Relaxed structures from a DFT study of these cases:
- an O vacancy with added NH near the interface of amorphous SiO2 on amorphous InGaZnO4 (model 2)
- an O vacancy near the interface of amorphous SiO2 on amorphous InGaZnO4 (model 2)

They can include metastable forms and reference structures, such as a clean host or a free molecule. Learned potentials proposed many of the starting structures, and made any amorphous part.

A periodic cell (Ga20HIn20NO149Si35Zn20), relaxed in r2SCAN:
246
Lattice="11 0 0 0 11 0 0 0 26.7144" pbc="T T T"
O 6.912 1.224 0.114
O 1.384 6.933 0.058
O 3.533 9.103 0.148
In 0.011 9.153 0.085
Zn 8.919 1.095 0.229
O 7.125 3.73 0.532
Zn 10.608 3.405 0.583
O 6.736 6.79 0.69
H 9.234 7.505 0.682
O 6.854 9.341 0.981
O 9.74 10.588 1.039
Ga 2.539 10.573 1.137
Zn 5.9 10.977 1.096
Zn 2.763 7.645 1.31
N 9.924 7.813 1.359
O 9.427 2.361 1.743
Zn 2.253 2.665 1.676
Zn 0.088 6.27 1.684
O 4.035 6.293 1.73
O 1.491 9.197 1.834
O 4.209 0.041 1.854
O 0.851 4.201 1.912
O 8.986 5.272 1.984
O 1.592 0.93 2.11
In 8.611 9.213 2.361
Zn 10.513 0.798 2.471
In 5.808 6.7 2.609
In 7.891 3.451 2.666
O 3.401 3.381 2.971
O 1.488 6.802 2.967
In 2.945 5.354 3.302
O 6.556 2.036 3.387
O 7.502 7.672 3.468
Ga 4.522 10.259 3.538
O 8.91 10.866 3.579
O 6.8 5.11 3.659
Ga 8.647 6.059 3.723
Ga 1.544 8.553 3.66
O 3.474 8.77 3.747
In 0.151 3.71 3.833
O 6.334 10.219 3.76
Zn 4.752 2.441 3.973
Zn 1.892 0.838 4.218
O 0.172 1.715 4.227
O 9.218 4.135 4.387
O 3.819 0.672 4.495
Ga 7.31 0.703 4.465
O 4.496 6.342 4.454
O 10.001 6.878 4.602
O 0.876 10.041 4.601
O 1.586 4.696 5.107
Zn 6.886 8.701 5.133
Zn 10.071 0.161 5.162
Ga 5.784 5.186 5.323
O 4.565 3.713 5.537
Ga 3.698 7.787 5.484
O 8.614 1.413 5.643
O 1.763 7.818 5.566
O 5.019 9.083 5.969
O 8.277 9.631 6.128
O 6.162 1.003 6.239
Ga 2.795 3.658 6.157
In 0.211 6.388 6.176
O 6.637 6.78 6.169
O 2.399 1.84 6.323
In 9.053 3.301 6.411
O 7.055 4.257 6.415
In 4.264 0.153 6.527
Ga 1.068 9.518 6.459
O 10.982 0.025 6.919
O 3.941 6.749 7.05
O 9.54 5.319 7.209
Zn 7.861 0.427 7.295
Zn 6.18 2.72 7.28
Ga 7.732 5.835 7.343
O 2.67 9.927 7.263
Ga 0.903 1.521 7.422
O 10.913 3.062 7.403
Zn 5.553 7.794 7.499
O 10.857 8.372 7.473
Ga 9.033 8.875 7.588
O 2.834 4.158 7.912
O 8.058 2.303 8.133
O 1.055 6.124 8.202
Ga 2.96 5.998 8.377
O 8.197 7.444 8.386
O 4.412 0.645 8.6
Zn 10.984 4.529 8.688
O 8.365 10.164 8.801
Zn 3.338 2.533 8.873
O 5.407 3.085 9.004
O 1.664 1.459 9.1
O 7.18 5.274 9.082
O 5.404 8.762 9.073
Ga 0.649 7.848 9.241
In 3.527 9.738 9.17
O 2.561 7.775 9.559
Ga 8.594 2.721 9.821
O 4.162 5.783 9.818
Ga 8.71 6.192 9.827
Ga 5.642 4.668 9.923
O 0.494 9.602 10.045
Zn 9.828 10.597 10.032
O 9.953 1.53 10.184
O 9.481 4.401 10.174
O 10.327 7.084 10.256
In 7.041 8.965 10.292
In 5.273 1.356 10.431
Ga 0.687 2.011 10.528
O 3.693 2.662 10.85
O 1.037 3.83 10.839
O 7.346 2.168 11.103
Ga 3.695 7.102 11.135
O 3.489 10.611 11.063
O 7.877 7.14 11.192
O 6.095 10.636 11.316
O 8.732 9.752 11.531
Ga 2.735 3.93 11.661
In 1.568 10.129 11.746
O 5.892 4.753 11.759
Zn 10.573 4.691 11.918
O 5.298 7.874 11.878
O 0.911 1.114 12.104
O 2.977 5.7 12.239
In 9.656 7.959 12.258
O 2.703 8.281 12.283
In 7.641 0.413 12.435
Zn 6.912 3.4 12.671
In 4.404 9.659 12.749
In 6.683 6.426 12.774
O 10.77 6.31 12.869
Zn 1.463 7.05 13.161
O 0.304 9.074 13.305
O 2.598 3.423 13.432
O 6.192 1.835 13.485
O 8.075 4.743 13.53
O 10.34 3.47 13.604
O 8.16 7.585 13.842
O 2.448 10.501 13.805
O 8.999 0.727 13.851
In 0.952 2.112 13.891
O 5.606 10.472 14.197
In 3.475 5.085 14.255
O 5.287 6.222 14.424
Si 1.146 9.86 14.487
Si 9.172 4.101 14.568
Si 5.619 0.989 14.754
O 0.179 0.073 15.009
O 2.17 6.504 15.065
Si 9.537 10.984 15.145
O 4.165 1.544 15.223
O 8.974 9.498 15.344
O 8.299 3.027 15.421
Si 8.169 8.111 15.369
O 4.028 8.235 15.631
O 1.639 2.47 15.739
O 9.85 5.015 15.748
Si 5.303 7.238 15.722
O 6.606 8.149 15.823
O 1.441 8.916 15.76
O 6.605 1.144 16.047
Si 2.519 7.758 16.046
Si 3.168 2.412 16.131
O 3.872 3.989 16.151
O 9.201 0.789 16.496
Si 7.993 1.855 16.482
O 8.875 7.239 16.515
O 5.093 6.222 16.97
Si 9.398 5.83 17.076
Si 4.653 4.738 17.421
O 2.531 7.467 17.621
O 3.184 1.935 17.663
O 5.924 3.874 17.825
O 8.233 5.069 17.904
O 7.988 2.418 17.993
O 10.565 6.145 18.154
O 0.758 0.759 18.392
Si 7.399 3.822 18.495
O 3.647 4.801 18.657
Si 2.031 1.745 18.773
Si 2.572 7.882 19.183
O 9.877 9.741 19.239
O 1.408 3.158 19.25
O 2.973 9.427 19.417
Si 10.855 0.028 19.541
Si 10.858 6.513 19.711
O 1.136 7.49 19.788
O 2.899 1.047 19.957
O 3.654 7.021 20.001
O 7.345 3.831 20.101
Si 3.794 5.429 20.151
O 9.91 1.107 20.321
O 9.696 7.395 20.435
O 0.115 5.108 20.498
Si 2.554 10.567 20.5
Si 1.256 3.96 20.648
Si 9.3 8.96 20.588
O 0.956 10.49 20.616
O 5.245 5.213 20.755
O 7.709 9.005 20.949
O 2.643 4.72 21.028
Si 6.507 4.43 21.35
Si 9.372 0.568 21.764
O 0.984 2.83 21.773
O 9.818 9.961 21.818
O 7.75 0.495 21.868
O 3.195 10.398 21.943
O 7.414 5.48 22.144
Si 7.245 9.961 22.207
O 5.92 3.242 22.271
O 5.657 9.781 22.296
O 9.998 1.517 22.907
Si 4.407 10.53 22.977
Si 0.433 2.234 23.161
O 4.887 1.037 23.28
O 9.655 4.99 23.381
Si 8.283 5.868 23.445
O 8.846 7.391 23.36
Si 5.315 2.553 23.578
O 7.847 9.7 23.701
O 1.326 1.158 24.005
O 3.942 3.253 24.149
O 0.469 3.449 24.215
O 3.896 9.857 24.344
O 0.967 5.965 24.386
Si 8.891 8.652 24.38
Si 10.782 4.866 24.506
O 6.435 2.681 24.753
O 7.476 5.563 24.785
O 10.315 9.19 24.841
O 3.212 7.319 24.903
Si 4.015 8.648 25.398
Si 2.114 6.277 25.491
O 5.597 8.31 25.492
Si 1.129 1.221 25.628
Si 3.444 3.393 25.678
O 8.183 8.13 25.777
O 2.851 4.866 25.917
O 10.164 4.851 26.031
O 10.694 1.767 26.138
O 2.281 2.329 26.216
O 1.502 10.782 26.269
Si 6.286 2.671 26.369
Si 6.775 8.176 26.561
O 4.687 2.938 26.651
In 8.184 5.437 26.686

A periodic cell (Ga20HIn20NO149Si35Zn20), relaxed in r2SCAN:
246
Lattice="11 0 0 0 11 0 0 0 26.7144" pbc="T T T"
O 1.525 6.768 0.004
In 10.787 9.007 0.013
O 6.896 1.303 0.067
In 8.474 5.756 0.113
O 3.452 9.033 0.054
Zn 8.877 0.965 0.212
Zn 10.527 3.262 0.54
O 7.163 3.86 0.513
Zn 5.612 0.126 0.747
O 6.788 6.904 0.758
N 9.92 7.269 0.839
O 6.512 9.436 0.915
O 9.514 10.359 1.12
Ga 2.391 10.453 1.067
Zn 2.791 7.578 1.264
Zn 0.303 6.062 1.472
Zn 2.187 2.568 1.647
O 9.357 2.246 1.719
O 4.048 6.232 1.75
H 9.443 7.56 1.694
O 4.064 0.02 1.754
O 1.373 9.062 1.772
O 0.799 4.072 1.858
O 1.462 0.831 2.051
O 8.979 5.181 2.155
In 8.03 9.537 2.447
Zn 10.434 0.732 2.492
In 7.844 3.448 2.596
In 5.824 6.671 2.609
O 3.319 3.325 2.942
O 1.466 6.707 2.961
In 2.969 5.315 3.339
O 6.522 2.106 3.447
Ga 4.495 10.266 3.431
O 7.504 7.74 3.451
O 8.843 0.007 3.636
Ga 1.501 8.483 3.617
O 6.812 5.147 3.735
O 3.442 8.778 3.692
O 6.32 10.274 3.729
In 0.126 3.696 3.817
Ga 8.656 5.979 3.837
Zn 4.693 2.456 3.96
Zn 1.861 0.758 4.126
O 0.189 1.7 4.238
O 3.789 0.654 4.435
O 9.235 4.101 4.491
O 4.498 6.367 4.46
Ga 7.26 0.812 4.566
O 0.843 9.997 4.559
O 9.923 6.913 4.717
O 1.561 4.672 5.123
Zn 10.059 0.208 5.19
Zn 6.878 8.673 5.195
Ga 5.765 5.202 5.362
O 4.514 3.754 5.489
O 1.753 7.798 5.538
Ga 3.686 7.809 5.461
O 8.61 1.433 5.747
O 5.009 9.098 5.941
O 6.137 1.02 6.244
Ga 2.776 3.657 6.179
In 0.206 6.365 6.209
O 6.635 6.798 6.2
O 8.258 9.641 6.152
O 2.458 1.828 6.386
Ga 1.063 9.501 6.424
In 4.217 0.184 6.499
In 9.075 3.32 6.492
O 7.024 4.272 6.465
O 0.008 0.023 6.907
O 3.93 6.769 7.041
O 2.666 9.91 7.242
Zn 6.202 2.718 7.335
O 9.534 5.319 7.29
Zn 7.872 0.431 7.353
Ga 0.929 1.506 7.445
Ga 7.721 5.844 7.383
O 10.949 3.057 7.462
Zn 5.523 7.819 7.507
O 10.865 8.376 7.483
Ga 9.039 8.872 7.597
O 2.848 4.17 7.929
O 8.055 2.314 8.19
O 1.067 6.13 8.221
Ga 2.972 6.013 8.383
O 8.195 7.456 8.417
O 4.421 0.65 8.59
Zn 0.041 4.518 8.762
O 8.385 10.165 8.821
Zn 3.342 2.534 8.881
O 5.405 3.086 9.04
O 1.681 1.433 9.128
O 7.185 5.281 9.123
O 5.407 8.785 9.079
In 3.524 9.758 9.164
Ga 0.66 7.863 9.253
O 2.574 7.793 9.566
O 4.176 5.801 9.823
Ga 8.732 6.193 9.846
Ga 8.604 2.731 9.873
Ga 5.646 4.673 9.954
O 0.51 9.612 10.069
Zn 9.838 10.599 10.062
O 9.965 1.534 10.213
O 9.489 4.407 10.22
O 10.345 7.092 10.269
In 7.047 8.954 10.308
In 5.258 1.346 10.452
Ga 0.702 2.012 10.545
O 1.045 3.844 10.827
O 3.682 2.663 10.867
O 7.346 2.172 11.132
Ga 3.711 7.119 11.141
O 3.51 10.627 11.067
O 7.899 7.14 11.214
O 6.11 10.638 11.329
O 8.741 9.752 11.551
Ga 2.741 3.95 11.669
O 5.883 4.761 11.79
In 1.59 10.143 11.767
Zn 10.584 4.698 11.947
O 5.322 7.885 11.877
O 0.93 1.128 12.126
O 2.989 5.72 12.245
In 9.674 7.965 12.278
O 2.73 8.3 12.296
In 7.653 0.416 12.454
Zn 6.913 3.406 12.691
In 6.7 6.434 12.794
In 4.43 9.671 12.755
O 10.799 6.321 12.884
Zn 1.484 7.078 13.189
O 0.329 9.078 13.331
O 2.594 3.455 13.441
O 6.215 1.836 13.503
O 8.083 4.748 13.54
O 10.343 3.469 13.612
O 2.464 10.514 13.82
O 9.014 0.738 13.867
In 0.965 2.125 13.913
O 8.18 7.594 13.862
O 5.633 10.473 14.212
In 3.489 5.109 14.268
O 5.299 6.251 14.437
Si 1.165 9.875 14.512
Si 9.178 4.103 14.578
Si 5.639 0.991 14.77
O 0.193 0.089 15.027
O 2.198 6.531 15.095
Si 9.55 0.001 15.166
O 4.176 1.548 15.205
O 8.303 3.039 15.44
Si 8.196 8.121 15.389
O 8.992 9.513 15.363
O 9.869 5.021 15.742
Si 5.325 7.255 15.746
O 4.055 8.259 15.668
O 1.667 2.498 15.751
O 1.468 8.941 15.79
O 6.635 8.155 15.852
O 6.61 1.16 16.073
Si 3.201 2.427 16.124
O 3.923 3.994 16.15
Si 2.546 7.783 16.084
O 9.209 0.807 16.515
Si 7.999 1.873 16.511
O 8.919 7.252 16.526
O 5.113 6.23 16.985
Si 9.434 5.835 17.075
Si 4.675 4.747 17.438
O 3.229 1.934 17.649
O 2.56 7.5 17.661
O 5.945 3.905 17.887
O 8.265 5.086 17.908
O 7.998 2.442 18.02
O 10.621 6.125 18.135
O 0.81 0.71 18.329
Si 7.432 3.855 18.534
O 3.639 4.803 18.649
Si 2.054 1.724 18.732
O 9.936 9.682 19.15
O 1.402 3.127 19.203
Si 2.592 7.87 19.237
O 3.01 9.402 19.514
Si 10.883 10.991 19.466
Si 10.88 6.479 19.702
O 1.148 7.466 19.818
O 2.918 1.044 19.925
O 3.658 6.981 20.046
O 7.419 3.902 20.144
O 9.901 1.072 20.192
Si 3.792 5.385 20.162
O 9.689 7.353 20.388
O 0.121 5.067 20.481
Si 9.294 8.922 20.484
Si 2.556 10.593 20.524
Si 1.252 3.904 20.617
O 0.956 10.507 20.596
O 5.242 5.155 20.758
O 7.688 8.97 20.777
O 2.64 4.652 21.018
Si 6.506 4.402 21.391
O 7.694 0.474 21.64
Si 9.319 0.54 21.619
O 0.968 2.75 21.715
O 9.771 9.938 21.71
Si 7.18 9.947 22.002
O 3.159 10.545 21.995
O 5.587 9.743 22.076
O 5.915 3.134 22.204
O 7.293 5.434 22.322
O 9.925 1.47 22.787
Si 4.45 10.497 22.938
Si 0.374 2.142 23.082
O 5.108 0.907 23.369
O 9.604 5.005 23.399
O 8.756 7.424 23.378
O 7.744 9.747 23.515
Si 5.383 2.479 23.56
Si 8.242 5.889 23.555
O 1.235 1.05 23.942
O 3.937 3.056 24.083
O 0.39 3.341 24.144
O 0.955 5.852 24.328
Si 8.76 8.754 24.309
O 3.943 9.774 24.279
Si 10.756 4.771 24.48
O 6.483 2.81 24.715
O 3.162 7.241 24.749
O 10.19 9.309 24.76
O 7.574 5.675 24.977
Si 3.952 8.544 25.314
Si 2.147 6.147 25.382
O 5.497 8.114 25.461
Si 1.06 1.097 25.564
Si 3.442 3.246 25.607
O 8.031 8.451 25.743
O 2.885 4.735 25.779
O 10.222 4.703 26.019
O 10.627 1.618 26.114
O 2.262 2.185 26.15
O 1.375 10.648 26.21
Si 6.345 2.807 26.337
Si 6.667 8.216 26.537
O 4.705 2.889 26.599

A periodic cell (Ga20HIn20NO149Si35Zn20, charge +1, net moment 1 μB), relaxed in r2SCAN:
246
Lattice="11 0 0 0 11 0 0 0 26.7144" pbc="T T T"
O 1.297 6.977 0.052
In 0.107 9.149 0.086
Zn 8.941 1.05 0.233
O 6.925 1.265 0.157
O 3.545 9.083 0.177
Zn 10.624 3.378 0.557
O 7.156 3.769 0.581
O 6.717 6.785 0.699
H 9.159 7.681 0.691
O 6.815 9.357 0.938
Zn 5.859 0.001 1.044
O 9.732 10.495 1.044
Ga 2.554 10.57 1.161
Zn 2.757 7.627 1.318
N 9.813 7.891 1.448
O 9.422 2.352 1.722
Zn 2.253 2.639 1.677
Zn 0.06 6.21 1.663
O 4.006 6.251 1.71
O 1.466 9.191 1.815
O 4.211 0.042 1.872
O 0.853 4.169 1.898
O 9.137 5.472 1.924
O 1.578 0.908 2.121
In 8.429 9.3 2.447
Zn 10.525 0.785 2.488
In 5.777 6.674 2.598
In 7.898 3.417 2.683
O 1.452 6.799 2.913
O 3.375 3.357 2.99
In 2.919 5.338 3.294
O 6.545 2.036 3.411
O 7.465 7.664 3.476
Ga 4.552 10.224 3.548
O 6.842 5.104 3.606
O 8.917 10.946 3.566
Ga 8.654 6.079 3.73
Ga 1.522 8.537 3.661
O 3.471 8.74 3.691
O 6.384 10.21 3.723
In 0.178 3.698 3.841
Zn 4.734 2.422 3.978
O 0.173 1.71 4.229
Zn 1.904 0.842 4.263
O 9.224 4.148 4.316
O 4.504 6.316 4.424
O 3.843 0.636 4.499
Ga 7.295 0.724 4.513
O 10.01 6.9 4.593
O 0.876 10.038 4.591
O 1.6 4.708 5.088
Zn 10.065 0.158 5.179
Zn 6.891 8.677 5.172
Ga 5.795 5.168 5.304
O 4.574 3.705 5.53
O 1.767 7.806 5.529
Ga 3.698 7.771 5.456
O 8.629 1.433 5.658
O 5.019 9.075 5.911
O 6.628 6.767 6.148
O 8.315 9.633 6.088
O 6.184 0.984 6.234
Ga 2.801 3.661 6.151
In 0.2 6.402 6.191
O 2.388 1.842 6.278
In 9.072 3.316 6.413
O 7.071 4.25 6.378
In 4.281 0.139 6.535
Ga 1.076 9.522 6.454
O 10.998 0.03 6.913
O 3.937 6.74 7.019
O 9.539 5.32 7.167
O 2.687 9.905 7.245
Zn 7.891 0.45 7.326
Zn 6.196 2.725 7.279
Ga 7.736 5.836 7.327
Ga 0.91 1.532 7.414
O 10.938 3.084 7.387
Zn 5.537 7.776 7.492
O 10.868 8.373 7.454
Ga 9.04 8.88 7.576
O 2.834 4.163 7.9
O 8.065 2.324 8.131
O 1.055 6.123 8.195
Ga 2.961 6.008 8.369
O 8.203 7.441 8.353
O 4.413 0.653 8.589
Zn 0.034 4.51 8.73
O 8.373 10.164 8.782
Zn 3.348 2.546 8.872
O 5.409 3.09 8.99
O 5.413 8.794 9.028
O 1.679 1.466 9.082
O 7.184 5.274 9.056
Ga 0.652 7.855 9.24
In 3.523 9.746 9.174
O 2.565 7.775 9.539
Ga 8.597 2.723 9.829
O 4.18 5.802 9.792
Ga 8.712 6.194 9.814
Ga 5.649 4.673 9.912
O 0.499 9.611 10.03
Zn 9.818 10.594 10.044
O 9.965 1.53 10.145
O 9.483 4.405 10.164
O 10.321 7.095 10.236
In 7.017 8.956 10.302
In 5.275 1.366 10.433
Ga 0.694 2.003 10.515
O 3.697 2.675 10.84
O 1.034 3.835 10.798
O 7.347 2.162 11.1
Ga 3.701 7.099 11.13
O 3.482 10.619 11.057
O 7.873 7.134 11.176
O 6.084 10.639 11.299
O 8.716 9.747 11.522
Ga 2.724 3.932 11.653
O 5.905 4.755 11.74
In 1.562 10.13 11.743
O 5.307 7.887 11.849
Zn 10.568 4.682 11.92
O 0.909 1.119 12.094
O 2.985 5.697 12.225
In 9.651 7.957 12.253
O 2.707 8.279 12.268
In 7.609 0.397 12.455
Zn 6.917 3.402 12.669
In 4.392 9.659 12.749
O 10.776 6.311 12.846
In 6.683 6.424 12.77
Zn 1.464 7.054 13.161
O 0.306 9.07 13.293
O 2.571 3.428 13.419
O 6.173 1.849 13.477
O 8.075 4.746 13.525
O 10.334 3.472 13.596
O 8.996 0.721 13.838
O 8.159 7.584 13.83
O 2.447 10.493 13.795
In 0.937 2.107 13.892
O 5.624 10.48 14.168
In 3.462 5.078 14.256
O 5.272 6.226 14.402
Si 1.143 9.857 14.481
Si 9.168 4.103 14.568
Si 5.612 0.994 14.748
O 0.175 0.073 14.992
O 2.166 6.506 15.061
Si 9.533 10.979 15.136
O 4.152 1.526 15.221
O 8.976 9.49 15.332
O 8.296 3.023 15.411
Si 8.165 8.107 15.36
O 4.023 8.238 15.619
O 1.634 2.466 15.735
O 9.847 5.013 15.748
Si 5.295 7.237 15.706
O 6.599 8.148 15.802
O 1.434 8.916 15.754
O 6.6 1.145 16.036
Si 2.516 7.761 16.044
Si 3.161 2.401 16.131
O 3.87 3.976 16.143
O 9.196 0.784 16.485
Si 7.99 1.851 16.475
O 8.861 7.232 16.509
O 5.084 6.215 16.949
Si 9.392 5.829 17.077
Si 4.649 4.732 17.411
O 2.532 7.481 17.621
O 3.174 1.927 17.664
O 5.92 3.873 17.82
O 8.232 5.062 17.909
O 7.985 2.411 17.986
O 10.554 6.155 18.158
O 0.754 0.748 18.415
Si 7.395 3.814 18.49
O 3.642 4.8 18.647
Si 2.029 1.738 18.781
Si 2.573 7.885 19.186
O 1.401 3.15 19.256
O 9.878 9.739 19.278
O 2.976 9.426 19.438
Si 10.861 0.023 19.572
Si 10.855 6.514 19.714
O 1.136 7.49 19.789
O 2.903 1.05 19.968
O 3.657 7.018 19.997
O 7.336 3.809 20.099
Si 3.791 5.425 20.141
O 9.916 1.099 20.361
O 0.111 5.107 20.5
O 9.698 7.389 20.459
Si 2.565 10.571 20.517
Si 1.254 3.963 20.646
Si 9.306 8.952 20.622
O 0.967 10.494 20.649
O 5.237 5.196 20.751
O 2.641 4.722 21.024
O 7.716 8.999 21.004
Si 6.504 4.423 21.341
Si 9.392 0.555 21.803
O 0.988 2.844 21.789
O 7.772 0.489 21.94
O 9.832 9.946 21.86
O 3.222 10.415 21.959
O 7.415 5.486 22.118
O 5.937 3.253 22.302
Si 7.264 9.956 22.263
O 5.677 9.799 22.377
O 10.029 1.496 22.949
Si 4.412 10.557 23.013
Si 0.458 2.231 23.17
O 4.876 1.066 23.339
O 9.633 4.935 23.382
Si 8.275 5.839 23.427
O 8.874 7.352 23.384
Si 5.324 2.582 23.612
O 7.876 9.671 23.757
O 1.371 1.166 24.013
O 3.962 3.307 24.188
O 0.479 3.435 24.247
O 0.929 5.97 24.381
Si 8.907 8.602 24.41
O 3.885 9.88 24.38
Si 10.768 4.845 24.498
O 6.444 2.71 24.795
O 7.45 5.545 24.762
O 3.157 7.342 24.923
O 10.337 9.109 24.902
Si 4 8.651 25.407
Si 2.06 6.295 25.492
O 5.579 8.276 25.472
Si 1.171 1.222 25.631
Si 3.45 3.438 25.709
O 8.184 8.068 25.806
O 2.797 4.892 25.949
O 10.157 4.841 26.032
O 10.721 1.719 26.161
O 2.307 2.337 26.237
O 1.551 10.78 26.269
Si 6.3 2.715 26.407
In 8.184 5.467 26.647
Si 6.747 8.159 26.55
O 4.702 3.009 26.692

A periodic cell (Ga20HIn20NO149Si35Zn20, charge +1, net moment 1 μB), relaxed in r2SCAN:
246
Lattice="11 0 0 0 11 0 0 0 26.7144" pbc="T T T"
In 8.36 5.611 0.018
In 10.886 9.081 0.035
O 6.895 1.301 0.142
O 1.363 6.773 0.054
O 3.451 9.013 0.121
Zn 8.889 0.971 0.24
Zn 10.6 3.223 0.535
O 7.188 3.846 0.573
O 6.786 6.853 0.746
N 9.739 7.326 0.663
Zn 5.619 0.089 0.772
O 6.523 9.398 0.916
O 9.525 10.349 1.12
Ga 2.413 10.456 1.112
Zn 2.72 7.555 1.286
H 9.103 7.6 1.415
Zn 0.16 5.965 1.497
O 9.382 2.27 1.724
Zn 2.237 2.535 1.67
O 4.023 6.236 1.729
O 4.076 0.025 1.783
O 1.314 9.079 1.765
O 0.834 4.036 1.868
O 1.474 0.823 2.084
O 9.205 5.33 2.092
Zn 10.458 0.748 2.53
In 8.021 9.586 2.463
In 5.802 6.692 2.595
In 7.935 3.468 2.668
O 1.4 6.709 2.894
O 3.347 3.33 2.951
In 2.946 5.32 3.312
O 7.528 7.753 3.411
O 6.555 2.142 3.467
Ga 4.496 10.246 3.462
O 8.85 0.05 3.626
Ga 1.458 8.468 3.632
O 3.418 8.759 3.65
O 6.892 5.178 3.656
O 6.33 10.293 3.718
In 0.18 3.677 3.847
Ga 8.698 6.064 3.806
Zn 4.716 2.452 3.96
Zn 1.871 0.771 4.204
O 0.185 1.69 4.263
O 3.81 0.648 4.447
O 9.253 4.125 4.419
O 4.523 6.354 4.418
Ga 7.265 0.836 4.584
O 0.835 9.994 4.567
O 9.984 6.958 4.683
O 1.606 4.69 5.093
Zn 10.031 0.157 5.221
Zn 6.907 8.686 5.196
Ga 5.802 5.201 5.321
Ga 3.694 7.8 5.436
O 4.554 3.756 5.487
O 1.765 7.784 5.509
O 8.629 1.453 5.75
O 5.02 9.097 5.88
O 8.322 9.651 6.104
O 6.16 1.022 6.248
Ga 2.81 3.667 6.167
In 0.205 6.389 6.23
O 6.653 6.806 6.15
O 2.449 1.839 6.336
O 7.054 4.281 6.416
Ga 1.079 9.51 6.433
In 4.241 0.184 6.51
In 9.094 3.34 6.479
O 0.027 0.031 6.912
O 3.946 6.764 7.007
O 9.541 5.337 7.228
O 2.696 9.892 7.222
Zn 6.213 2.749 7.321
Zn 7.893 0.472 7.378
Ga 0.934 1.531 7.428
O 10.975 3.094 7.429
Ga 7.736 5.863 7.353
Zn 5.53 7.817 7.479
O 10.882 8.38 7.469
Ga 9.053 8.891 7.588
O 2.861 4.181 7.912
O 8.064 2.351 8.178
O 1.077 6.131 8.217
Ga 2.986 6.03 8.37
O 8.207 7.465 8.38
O 4.421 0.663 8.583
Zn 0.098 4.502 8.798
O 8.39 10.178 8.797
Zn 3.354 2.553 8.88
O 5.41 3.101 9.021
O 5.424 8.814 9.029
O 1.694 1.455 9.102
O 7.193 5.293 9.081
In 3.532 9.765 9.165
Ga 0.669 7.872 9.255
O 2.583 7.797 9.544
O 4.196 5.822 9.798
Ga 8.734 6.2 9.829
Ga 8.61 2.738 9.873
Ga 5.661 4.688 9.934
O 0.512 9.623 10.052
Zn 9.83 10.602 10.068
O 9.977 1.539 10.169
O 9.493 4.416 10.201
O 10.34 7.104 10.249
In 7.027 8.95 10.313
In 5.269 1.364 10.448
Ga 0.711 2.005 10.531
O 1.044 3.848 10.791
O 3.689 2.674 10.856
O 7.352 2.168 11.124
Ga 3.716 7.115 11.137
O 3.501 10.631 11.06
O 7.894 7.136 11.194
O 6.099 10.643 11.308
O 8.727 9.75 11.537
Ga 2.735 3.95 11.662
O 5.903 4.765 11.763
O 5.329 7.898 11.849
In 1.584 10.141 11.761
Zn 10.578 4.691 11.944
O 0.927 1.129 12.112
O 3 5.714 12.232
In 9.668 7.964 12.27
O 2.73 8.294 12.28
In 7.622 0.402 12.469
Zn 6.918 3.409 12.684
In 6.699 6.433 12.786
In 4.416 9.671 12.753
O 10.801 6.322 12.861
Zn 1.482 7.078 13.187
O 0.328 9.072 13.317
O 2.567 3.456 13.428
O 6.192 1.849 13.491
O 8.082 4.752 13.533
O 10.337 3.47 13.601
O 8.176 7.592 13.847
O 2.463 10.504 13.809
O 9.01 0.728 13.851
In 0.949 2.118 13.909
O 5.649 10.481 14.18
In 3.473 5.098 14.27
O 5.283 6.248 14.415
Si 1.162 9.869 14.503
Si 9.173 4.103 14.574
Si 5.629 0.995 14.76
O 0.189 0.085 15.008
O 2.189 6.529 15.089
O 4.162 1.527 15.207
Si 9.545 10.992 15.152
O 8.99 9.503 15.349
O 8.299 3.031 15.424
Si 8.188 8.114 15.378
O 1.656 2.485 15.745
O 9.862 5.014 15.744
Si 5.314 7.247 15.73
O 4.046 8.256 15.656
O 6.625 8.147 15.83
O 1.459 8.937 15.781
O 6.606 1.156 16.057
Si 3.187 2.408 16.127
O 3.909 3.975 16.143
Si 2.538 7.781 16.081
O 9.204 0.799 16.5
Si 7.996 1.865 16.496
O 8.902 7.242 16.518
O 5.098 6.217 16.964
Si 9.42 5.829 17.076
Si 4.664 4.735 17.427
O 3.209 1.917 17.653
O 2.553 7.506 17.659
O 5.935 3.893 17.873
O 8.253 5.076 17.91
O 7.994 2.43 18.005
O 10.601 6.129 18.141
O 0.793 0.698 18.357
Si 7.421 3.838 18.52
O 3.628 4.792 18.639
Si 2.043 1.71 18.747
O 1.389 3.114 19.215
Si 2.587 7.863 19.238
O 9.918 9.68 19.192
O 3.001 9.393 19.533
Si 10.874 10.984 19.502
Si 10.868 6.476 19.707
O 1.144 7.453 19.821
O 2.91 1.036 19.942
O 3.66 6.971 20.037
O 7.396 3.86 20.132
O 9.896 1.062 20.242
Si 3.78 5.375 20.151
O 9.684 7.346 20.414
O 0.102 5.06 20.486
Si 9.287 8.913 20.524
Si 2.553 10.584 20.544
Si 1.239 3.904 20.618
O 0.952 10.5 20.629
O 5.221 5.12 20.759
O 7.683 8.963 20.843
O 2.624 4.656 21.014
Si 6.503 4.391 21.375
O 7.706 0.465 21.731
Si 9.331 0.524 21.672
O 0.963 2.764 21.738
O 9.775 9.92 21.759
O 3.164 10.531 22.017
Si 7.19 9.937 22.073
O 7.318 5.465 22.241
O 5.598 9.755 22.174
O 5.951 3.155 22.266
O 9.953 1.447 22.841
Si 4.431 10.512 22.988
Si 0.396 2.138 23.101
O 5.047 0.944 23.425
O 9.571 4.938 23.416
O 8.813 7.383 23.407
Si 8.231 5.865 23.507
Si 5.385 2.505 23.608
O 7.768 9.704 23.583
O 1.284 1.061 23.957
O 3.965 3.144 24.142
O 0.403 3.329 24.183
Si 8.798 8.707 24.34
O 3.917 9.784 24.334
O 0.905 5.855 24.359
Si 10.732 4.745 24.489
O 6.488 2.784 24.781
O 10.225 9.261 24.808
O 7.484 5.64 24.895
O 3.088 7.259 24.851
Si 2.062 6.157 25.444
Si 3.931 8.551 25.364
O 5.481 8.106 25.475
Si 1.107 1.108 25.574
Si 3.447 3.298 25.659
O 8.057 8.37 25.773
O 2.818 4.761 25.863
O 10.19 4.681 26.038
O 10.661 1.591 26.135
O 2.291 2.197 26.18
O 1.438 10.659 26.223
Si 6.338 2.794 26.397
Si 6.663 8.18 26.538
O 4.709 2.949 26.661
